Relaxed structures from a DFT study of Ga on Al's site at the threading screw (c-type) dislocation in AlN (P63mc)

They can include metastable forms and reference structures, such as a clean host or a free molecule. Learned potentials proposed many of the starting structures, and made any amorphous part.

The defect in the dipole's cell (Al335GaN336, charge +1, net moment 1 μB), relaxed in r2SCAN:
672
Lattice="17.0646 -18.8737 2.4891 20.2065 18.8737 -2.4891 0 0 9.9566" pbc="T T T"
N 17.375 11.677 -1.358
N 26.642 11.681 -1.411
N 15.844 14.344 -1.398
N 20.455 11.696 -1.22
N 23.549 11.696 -1.238
N 18.901 14.413 -1.14
N 22 14.408 -1.071
Al 14.233 9.881 -1.035
Al 26.671 9.882 -0.858
Al 15.798 12.552 -0.872
Al 15.802 7.219 -0.826
Al 17.351 9.886 -0.78
N 20.438 17.117 -0.838
Al 25.115 7.195 -0.714
Al 20.451 9.892 -0.657
Al 23.559 9.893 -0.683
Al 18.896 12.591 -0.651
Al 25.116 12.582 -0.677
Al 18.9 7.192 -0.642
Al 22.006 7.195 -0.602
Al 22.004 12.59 -0.587
Al 17.334 15.286 -0.579
Al 17.35 4.502 -0.546
Al 23.571 4.5 -0.47
Al 20.455 4.499 -0.441
Al 20.447 15.285 -0.426
Al 18.911 1.808 -0.209
Al 22.026 1.808 -0.181
N 31.073 1.815 -0.116
N 4.907 4.512 -0.118
Al 1.787 0.89 0.062
Al 4.888 0.888 0.075
Al 35.932 0.886 0.094
N 7.976 4.617 0.09
Al 14.128 -0.925 0.209
Al 23.572 -0.874 0.171
Al 7.933 0.93 0.241
Al 32.705 0.957 0.192
N 9.33 2.074 0.166
N 32.782 4.48 0.202
Al 26.701 -0.901 0.369
N 9.595 7.207 0.399
Al 15.773 -3.581 0.505
Al 6.448 3.599 0.471
N 11.152 9.888 0.541
N 11.068 -4.502 0.605
Al 25.096 -3.58 0.572
N 11.157 4.502 0.586
N 29.792 -4.527 0.658
Al 11.06 1.498 0.67
N 29.686 4.477 0.738
Al 12.669 -3.53 0.83
Al 7.975 6.349 0.803
N 12.708 7.2 0.756
Al 26.622 -6.317 0.9
Al 31.279 3.478 0.912
Al 9.444 3.771 0.876
N 28.186 7.188 0.915
N 14.259 9.888 0.866
Al 28.149 -3.694 0.963
N 31.442 -1.916 0.972
N 12.873 1.957 1.042
N 26.633 9.877 1.042
N 15.817 12.582 1.027
N 7.975 -4.486 1.056
Al 29.75 -1.308 1.053
N 14.282 4.55 1.1
N 15.818 7.205 1.075
N 17.363 9.893 1.12
Al 11.131 -6.286 1.186
N 9.557 -1.737 1.218
N 26.612 4.503 1.204
Al 11.115 6.3 1.164
N 25.078 7.194 1.182
N 20.449 9.896 1.244
N 23.539 9.899 1.218
N 18.905 12.609 1.25
N 25.09 12.598 1.226
Al 9.573 -8.992 1.334
Al 29.742 -6.317 1.261
N 4.896 -4.473 1.338
Al 29.777 6.275 1.31
N 18.903 7.18 1.259
N 21.994 7.186 1.3
Al 12.672 8.99 1.311
N 21.996 12.606 1.313
N 17.357 15.317 1.319
N 17.349 4.47 1.354
N 23.542 4.479 1.431
Al 14.233 11.673 1.447
Al 31.328 -3.673 1.517
Al 9.564 -3.618 1.511
N 6.423 -1.772 1.519
N 34.392 -1.732 1.54
N 28.101 1.806 1.541
N 20.446 4.472 1.46
Al 28.222 8.985 1.488
N 20.451 15.311 1.473
Al 8.015 -6.299 1.556
N 3.34 -1.764 1.648
N 15.774 1.746 1.59
Al 12.703 3.677 1.56
Al 14.236 6.339 1.574
Al 15.79 8.999 1.612
N 18.888 1.767 1.692
N 21.993 1.77 1.721
N 25.063 1.775 1.656
Al 28.181 3.677 1.738
Al 26.652 6.321 1.688
Al 25.101 8.993 1.737
Al 17.347 11.679 1.722
Al 26.651 11.656 1.672
Al 15.796 14.355 1.681
Al 17.335 6.294 1.818
Al 18.895 8.986 1.797
Al 21.998 8.994 1.843
Al 23.552 11.69 1.84
Al 6.465 -3.606 1.91
Al 15.773 3.604 1.922
Al 20.444 6.294 1.929
Al 23.549 6.303 1.895
Al 20.446 11.69 1.857
Al 18.89 14.386 1.935
N 17.315 -0.931 2.008
N 20.447 -0.922 2.012
N 1.784 0.932 1.963
N 4.892 0.935 1.98
N 35.925 0.944 1.99
Al 25.099 3.622 2.033
Al 21.999 14.384 2.006
Al 3.353 -3.595 2.058
N 14.104 -0.977 2.129
N 23.575 -0.922 2.075
Al 32.841 -0.863 2.145
N 7.938 0.943 2.106
N 32.699 1.044 2.103
Al 18.884 3.6 2.094
Al 21.992 3.605 2.128
Al 7.879 -0.884 2.216
Al 10.671 -0.722 2.199
Al 14.139 0.944 2.195
Al 20.443 17.075 2.241
N 18.857 -14.373 2.316
N 18.88 -3.609 2.278
N 22 -3.605 2.306
Al 1.791 -0.902 2.347
Al 4.886 -0.907 2.321
N 26.708 -0.939 2.251
Al 35.953 -0.898 2.324
Al 29.268 0.625 2.342
N 15.726 -14.374 2.405
N 15.758 -3.619 2.4
Al 17.319 0.909 2.352
Al 20.433 0.912 2.4
Al 23.523 0.921 2.422
Al 26.523 0.923 2.384
N 10.967 0.995 2.429
N 6.467 3.625 2.377
N 17.306 -11.688 2.508
N 20.421 -11.674 2.48
N 18.871 -8.987 2.523
N 17.319 -6.3 2.501
N 20.434 -6.289 2.453
N 25.115 -3.607 2.472
N 23.52 -11.641 2.602
N 15.759 -9.006 2.635
N 21.981 -8.97 2.558
N 23.551 -6.29 2.556
N 14.181 -11.69 2.691
N 25.1 -8.988 2.738
N 14.207 -6.341 2.698
N 12.64 -3.683 2.735
Al 15.748 -1.769 2.74
Al 18.879 -1.78 2.686
Al 21.996 -1.778 2.717
Al 3.344 1.787 2.655
Al 34.376 1.793 2.734
N 9.549 3.698 2.735
N 8.021 6.329 2.703
Al 20.413 -15.291 2.84
N 26.653 -6.318 2.799
Al 6.428 1.789 2.764
N 31.258 3.656 2.831
Al 17.304 -15.291 2.853
N 12.636 -8.996 2.893
Al 20.434 -4.474 2.933
N 28.191 -3.673 2.856
Al 25.106 -1.776 2.851
N 29.766 -1.125 2.9
Al 14.191 -15.291 3.016
Al 18.87 -12.594 3.024
N 11.065 -11.687 3.011
Al 17.331 -4.479 2.979
Al 23.534 -4.476 3.031
Al 9.487 1.851 3.038
Al 4.902 4.489 2.957
Al 15.765 -12.596 3.126
Al 21.966 -12.584 3.073
Al 17.329 -9.898 3.144
Al 20.425 -9.884 3.109
Al 18.881 -7.183 3.079
Al 21.977 -7.173 3.11
N 11.083 -6.303 3.087
N 11.156 6.278 3.065
Al 23.513 -9.867 3.225
N 9.532 -8.991 3.232
Al 15.788 -7.208 3.2
N 29.776 -6.301 3.159
Al 14.244 -4.54 3.184
Al 7.973 4.524 3.221
Al 32.875 4.525 3.247
N 29.731 6.303 3.21
N 12.706 8.972 3.212
Al 14.222 -9.898 3.327
Al 25.071 -7.196 3.288
Al 26.603 -4.527 3.303
Al 12.729 -1.959 3.32
Al 28.17 -1.882 3.284
N 14.263 11.668 3.347
Al 12.655 -12.603 3.38
N 9.423 -3.724 3.381
N 31.347 -3.606 3.41
Al 31.316 1.942 3.412
N 28.189 8.991 3.388
Al 26.629 -9.881 3.474
Al 12.678 -7.204 3.484
N 7.956 -6.33 3.457
N 12.671 3.522 3.458
N 14.25 6.272 3.469
Al 9.562 7.191 3.47
N 15.809 8.974 3.511
Al 11.119 -9.899 3.635
Al 28.183 -7.198 3.586
N 28.076 3.751 3.59
N 26.605 6.34 3.588
N 25.078 9 3.638
Al 11.119 9.88 3.621
N 17.371 11.671 3.621
N 26.632 11.673 3.573
N 15.844 14.344 3.577
Al 11.101 -4.512 3.67
Al 29.74 -4.522 3.728
Al 11.072 4.494 3.683
N 17.351 6.267 3.717
N 18.907 8.974 3.697
N 21.996 8.987 3.744
N 23.545 11.703 3.742
Al 9.566 -7.207 3.845
N 6.426 -3.574 3.819
N 10.965 -1.375 3.798
N 15.79 3.562 3.813
Al 29.754 4.537 3.818
N 20.447 6.274 3.829
N 23.535 6.284 3.797
Al 12.661 7.186 3.846
N 20.454 11.694 3.759
N 18.908 14.401 3.837
N 29.58 1.324 3.922
N 25.077 3.589 3.941
Al 14.226 9.876 3.945
N 22.003 14.41 3.909
N 3.337 -3.568 3.958
N 32.859 -0.824 4.033
N 18.891 3.573 3.992
N 21.988 3.576 4.028
Al 28.217 7.211 3.987
Al 31.275 -1.838 4.072
N 7.902 -0.866 4.064
N 14.131 0.866 4.11
Al 26.66 9.883 4.125
Al 15.796 12.55 4.105
N 20.454 17.112 4.142
Al 7.965 -4.591 4.171
Al 9.286 -2.053 4.203
N 1.791 -0.872 4.246
N 4.877 -0.873 4.22
N 35.961 -0.865 4.218
N 17.317 0.877 4.245
N 26.552 0.89 4.246
Al 14.198 4.485 4.153
Al 15.776 7.187 4.152
Al 17.341 9.877 4.198
N 20.436 0.883 4.3
N 23.528 0.888 4.323
Al 12.463 1.765 4.266
Al 26.604 4.613 4.32
Al 18.885 7.188 4.336
Al 25.087 7.229 4.269
Al 20.444 9.892 4.321
Al 23.548 9.904 4.298
Al 18.895 12.584 4.328
Al 25.114 12.588 4.303
Al 4.897 -4.498 4.416
Al 27.962 2.068 4.38
Al 17.315 4.493 4.43
Al 21.991 7.201 4.378
Al 22.002 12.593 4.393
Al 17.344 15.269 4.4
Al 20.433 4.501 4.537
Al 23.535 4.515 4.508
N 15.814 -1.824 4.636
N 18.905 -1.808 4.585
N 22.019 -1.804 4.617
Al 34.378 -1.796 4.596
N 3.376 1.815 4.556
Al 15.711 1.802 4.609
N 34.45 1.848 4.622
Al 20.451 15.282 4.554
N 20.418 -15.256 4.741
Al 3.342 -1.802 4.733
Al 6.428 -1.805 4.654
N 6.514 1.813 4.665
N 17.301 -15.253 4.752
N 20.451 -4.492 4.835
N 25.151 -1.799 4.75
Al 18.865 1.808 4.762
Al 21.975 1.817 4.808
Al 25.056 1.84 4.787
N 14.179 -15.236 4.908
N 18.872 -12.573 4.924
N 17.338 -4.506 4.879
N 23.571 -4.489 4.934
N 9.697 1.859 4.896
N 4.936 4.505 4.86
N 15.754 -12.57 5.026
N 21.983 -12.565 4.975
N 17.328 -9.893 5.044
N 20.436 -9.878 5.01
N 18.888 -7.19 4.98
N 21.999 -7.179 5.012
Al 1.818 0.891 5.041
Al 17.3 -17.083 5.147
N 23.542 -9.87 5.125
N 15.789 -7.229 5.099
N 14.27 -4.615 5.081
Al 17.354 -0.882 5.08
Al 20.449 -0.88 5.089
Al 23.552 -0.872 5.148
Al 4.931 0.885 5.064
Al 35.999 0.895 5.056
N 8.056 4.519 5.112
N 32.886 4.596 5.144
N 14.205 -9.883 5.227
N 25.107 -7.198 5.187
N 26.662 -4.525 5.199
N 12.915 -2.074 5.154
N 28.232 -1.861 5.183
Al 14.31 -0.928 5.234
Al 8.126 0.926 5.171
Al 32.988 0.936 5.236
N 12.638 -12.55 5.272
Al 26.64 -0.831 5.331
N 31.526 2.032 5.264
Al 18.867 -14.391 5.394
N 26.664 -9.888 5.373
N 12.649 -7.206 5.386
Al 18.892 -3.576 5.357
Al 21.993 -3.573 5.386
N 9.61 7.199 5.368
Al 15.763 -14.389 5.484
N 11.088 -9.889 5.535
N 28.221 -7.205 5.485
Al 20.436 -6.273 5.532
Al 15.795 -3.596 5.467
Al 6.475 3.583 5.466
N 11.155 9.891 5.52
Al 17.328 -11.694 5.586
Al 20.423 -11.684 5.558
Al 18.882 -8.984 5.6
Al 21.976 -8.972 5.639
Al 17.34 -6.287 5.575
Al 23.536 -6.275 5.635
N 11.088 -4.501 5.57
N 29.782 -4.522 5.627
Al 25.091 -3.571 5.56
N 11.179 4.501 5.577
Al 23.511 -11.668 5.69
Al 15.792 -9.006 5.715
N 9.536 -7.199 5.746
Al 11.184 -1.5 5.652
N 29.74 4.523 5.702
N 12.705 7.192 5.743
Al 14.226 -11.681 5.763
Al 25.078 -8.988 5.818
Al 14.268 -6.349 5.791
Al 29.869 1.307 5.752
Al 9.578 3.528 5.799
Al 8.017 6.296 5.775
N 14.257 9.889 5.844
Al 26.627 -6.306 5.881
Al 12.8 -3.77 5.865
Al 28.159 -3.647 5.928
Al 31.425 3.745 5.94
N 28.19 7.206 5.889
Al 12.677 -8.995 5.971
N 9.372 -1.957 6.016
N 31.429 -1.907 5.984
N 14.27 4.484 6.036
N 15.811 7.189 6.048
N 26.643 9.9 6.025
N 15.817 12.583 6.003
Al 11.123 -11.676 6.096
N 7.963 -4.548 6.076
N 17.361 9.888 6.097
Al 11.129 -6.3 6.151
Al 29.735 -6.312 6.238
Ga 29.731 -1.241 6.226
N 12.687 1.735 6.204
N 28.158 1.899 6.227
N 26.639 4.527 6.22
Al 11.114 6.283 6.155
N 18.903 7.181 6.237
N 25.088 7.203 6.17
N 20.451 9.897 6.223
N 23.544 9.905 6.198
N 18.906 12.607 6.229
N 25.1 12.61 6.202
Al 9.574 -8.988 6.31
N 4.895 -4.466 6.317
N 17.35 4.475 6.333
Al 29.783 6.308 6.287
N 21.998 7.187 6.279
Al 12.673 8.986 6.29
N 22.001 12.609 6.293
N 17.358 15.317 6.303
N 20.454 4.473 6.439
N 23.555 4.476 6.409
Al 14.231 11.677 6.423
Al 9.541 -3.677 6.538
Al 31.32 -3.687 6.483
N 34.425 -1.769 6.497
N 15.824 1.774 6.514
Al 12.682 3.616 6.491
Al 14.23 6.298 6.528
Al 28.228 9 6.467
N 20.455 15.311 6.453
Al 8.009 -6.337 6.559
N 3.358 -1.76 6.634
N 6.472 -1.743 6.551
Al 15.786 8.99 6.585
Al 26.673 11.69 6.65
N 18.907 1.771 6.664
N 22.02 1.772 6.708
N 25.15 1.77 6.684
Al 28.234 3.665 6.68
Al 26.667 6.337 6.686
Al 25.11 9.006 6.72
Al 17.346 11.676 6.7
Al 15.799 14.352 6.663
Al 17.336 6.295 6.796
Al 18.896 8.987 6.775
Al 22.002 8.996 6.822
Al 20.449 11.691 6.836
Al 23.561 11.697 6.819
Al 6.471 -3.6 6.889
N 1.819 0.932 6.942
Al 15.781 3.609 6.9
Al 20.447 6.295 6.908
Al 23.557 6.303 6.875
Al 18.892 14.387 6.915
N 17.33 -17.051 7.044
Al 3.357 -3.592 7.042
N 17.356 -0.929 6.987
N 20.464 -0.921 6.992
N 23.583 -0.919 7.045
N 4.939 0.937 6.96
N 35.998 0.941 6.958
Al 25.123 3.625 7.021
Al 22.007 14.388 6.985
N 14.307 -0.943 7.099
Al 32.913 -0.901 7.141
N 33.006 0.928 7.08
N 8.148 0.98 7.092
Al 18.893 3.603 7.069
Al 22.006 3.606 7.111
Al 8.104 -0.941 7.16
N 26.718 -0.884 7.222
Al 11.582 0.713 7.186
Al 14.37 0.884 7.208
Al 20.447 17.079 7.216
N 18.877 -14.37 7.295
N 18.894 -3.608 7.258
N 22.009 -3.602 7.286
Al 1.806 -0.902 7.327
Al 4.924 -0.904 7.304
Al 35.97 -0.9 7.295
Al 17.36 0.912 7.327
N 15.761 -14.36 7.384
N 20.442 -6.291 7.432
N 15.779 -3.621 7.373
N 11.274 -1.004 7.416
N 30.172 0.361 7.355
Al 20.457 0.914 7.379
Al 23.581 0.922 7.398
Al 26.783 1.005 7.352
N 6.49 3.623 7.362
N 17.321 -11.681 7.487
N 20.436 -11.677 7.459
N 18.88 -8.987 7.501
N 21.993 -8.977 7.539
N 17.329 -6.301 7.477
N 23.559 -6.285 7.535
N 25.126 -3.584 7.457
N 23.547 -11.668 7.587
N 15.77 -8.995 7.615
Al 3.374 1.787 7.631
N 14.21 -11.653 7.665
N 25.109 -8.985 7.717
N 14.224 -6.327 7.692
N 12.696 -3.698 7.725
Al 18.903 -1.779 7.669
Al 22.012 -1.773 7.697
Al 6.502 1.772 7.699
N 9.608 3.682 7.705
N 8.036 6.34 7.666
Al 17.329 -15.287 7.833
Al 20.433 -15.291 7.818
N 26.665 -6.295 7.776
N 28.225 -3.589 7.811
Al 15.818 -1.786 7.762
Al 25.129 -1.742 7.822
Al 34.475 1.782 7.76
N 31.306 3.589 7.783
N 12.644 -8.983 7.871
Al 20.444 -4.475 7.913
Al 4.915 4.483 7.939
Al 14.232 -15.27 7.986
Al 18.881 -12.592 8.003
N 11.086 -11.664 7.999
Al 17.344 -4.484 7.955
Al 23.547 -4.468 8.01
Al 12.757 -1.853 8.032
Al 31.418 1.702 7.986
Al 15.78 -12.584 8.102
Al 21.98 -12.591 8.056
Al 17.337 -9.894 8.124
Al 20.433 -9.886 8.088
Al 18.889 -7.184 8.058
Al 21.986 -7.175 8.089
N 11.088 -6.277 8.053
N 29.772 -6.283 8.138
N 11.162 6.301 8.056
Al 23.528 -9.881 8.202
N 9.537 -8.971 8.211
Al 15.8 -7.201 8.187
Al 14.272 -4.523 8.212
N 29.818 -0.87 8.189
Al 8.002 4.538 8.15
N 29.737 6.244 8.189
N 12.711 8.986 8.189
Al 14.235 -9.877 8.309
Al 25.082 -7.188 8.264
Al 26.632 -4.492 8.267
Al 28.146 -1.78 8.272
Al 9.52 1.958 8.29
Al 32.884 4.469 8.262
N 14.27 11.67 8.322
Al 12.7 -12.543 8.369
N 31.346 -3.607 8.375
N 9.573 -3.524 8.436
N 12.826 3.723 8.361
N 14.292 6.328 8.429
N 28.196 8.97 8.367
Al 26.634 -9.888 8.451
Al 12.682 -7.191 8.458
N 7.995 -6.271 8.454
Al 9.565 7.197 8.453
N 15.822 8.993 8.485
Al 11.125 -9.879 8.616
Al 28.186 -7.193 8.565
N 28.213 3.482 8.593
Al 11.146 4.51 8.643
N 26.65 6.268 8.58
N 25.095 8.981 8.617
Al 11.12 9.882 8.598
Al 11.171 -4.495 8.668
Al 29.738 -4.5 8.713
N 17.366 6.277 8.698
N 18.914 8.977 8.675
N 22.003 8.983 8.722
Al 9.583 -7.186 8.836
N 6.455 -3.559 8.781
N 11.285 1.374 8.778
N 15.824 3.576 8.81
Al 29.821 4.455 8.794
N 20.459 6.273 8.808
N 23.552 6.271 8.773
Al 12.679 7.203 8.812
N 3.351 -3.566 8.94
N 25.114 3.564 8.912
N 32.888 -0.847 9.008
N 18.916 3.572 8.969
N 22.014 3.572 9.009
Al 28.236 7.184 8.975
Al 8.043 -4.484 9.13
Al 31.382 -1.864 9.072
N 8.11 -0.862 9.076
N 14.351 0.868 9.055
Al 9.769 -1.766 9.236
N 1.801 -0.873 9.226
N 4.926 -0.871 9.197
N 35.961 -0.866 9.194
N 17.379 0.878 9.227
Al 12.963 2.053 9.187
Al 14.282 4.592 9.152
N 20.474 0.882 9.277
N 23.6 0.878 9.292
N 26.806 0.878 9.27
Al 26.695 4.495 9.274
Al 4.924 -4.486 9.392
N 3.34 1.815 9.53
Al 6.527 -1.798 9.572
N 18.89 -1.805 9.571
N 22.027 -1.799 9.6
Al 34.386 -1.787 9.592
N 6.433 1.828 9.595
Al 28.356 1.849 9.64
N 17.318 -15.253 9.734
N 20.434 -15.255 9.718
Al 3.369 -1.799 9.703
N 15.743 -1.809 9.663
N 25.17 -1.795 9.73
Al 15.822 1.808 9.651
Al 25.173 1.809 9.714
N 34.334 1.812 9.664
N 20.446 -4.489 9.814
N 14.206 -15.255 9.888
N 18.875 -12.57 9.903
N 17.317 -4.497 9.858
N 23.569 -4.489 9.911
N 12.561 -1.859 9.889
N 15.758 -12.568 10.002
N 21.989 -12.569 9.956
N 17.321 -9.884 10.024
N 20.434 -9.876 9.989
N 18.88 -7.186 9.96
N 21.996 -7.178 9.989
Al 17.335 -17.086 10.13
N 23.542 -9.869 10.1
N 15.764 -7.202 10.085
N 14.194 -4.518 10.103
N 28.237 -1.964 10.137
Al 17.324 -0.881 10.069
Al 20.449 -0.881 10.068
N 14.199 -9.888 10.209
N 25.104 -7.202 10.163
N 26.66 -4.545 10.164
N 12.644 -12.588 10.27
Al 18.882 -3.576 10.335
Al 18.878 -14.389 10.372
N 26.664 -9.884 10.352
N 12.634 -7.202 10.356
Al 21.992 -3.573 10.363
Al 15.773 -14.386 10.459
Al 20.426 -11.684 10.536
N 11.086 -9.902 10.515
N 28.223 -7.204 10.465
Al 20.431 -6.272 10.509
Al 17.327 -11.69 10.564
Al 18.878 -8.981 10.579
Al 21.975 -8.972 10.614
Al 17.33 -6.279 10.558
Al 23.534 -6.276 10.611
Al 14.225 -11.69 10.75
Al 23.517 -11.668 10.659
Al 15.78 -8.993 10.695
N 9.54 -7.197 10.733
Al 25.076 -8.989 10.794
Al 14.227 -6.298 10.763
Al 12.672 -8.992 10.95
Al 11.121 -11.698 11.072
N 17.281 -17.061 12.032
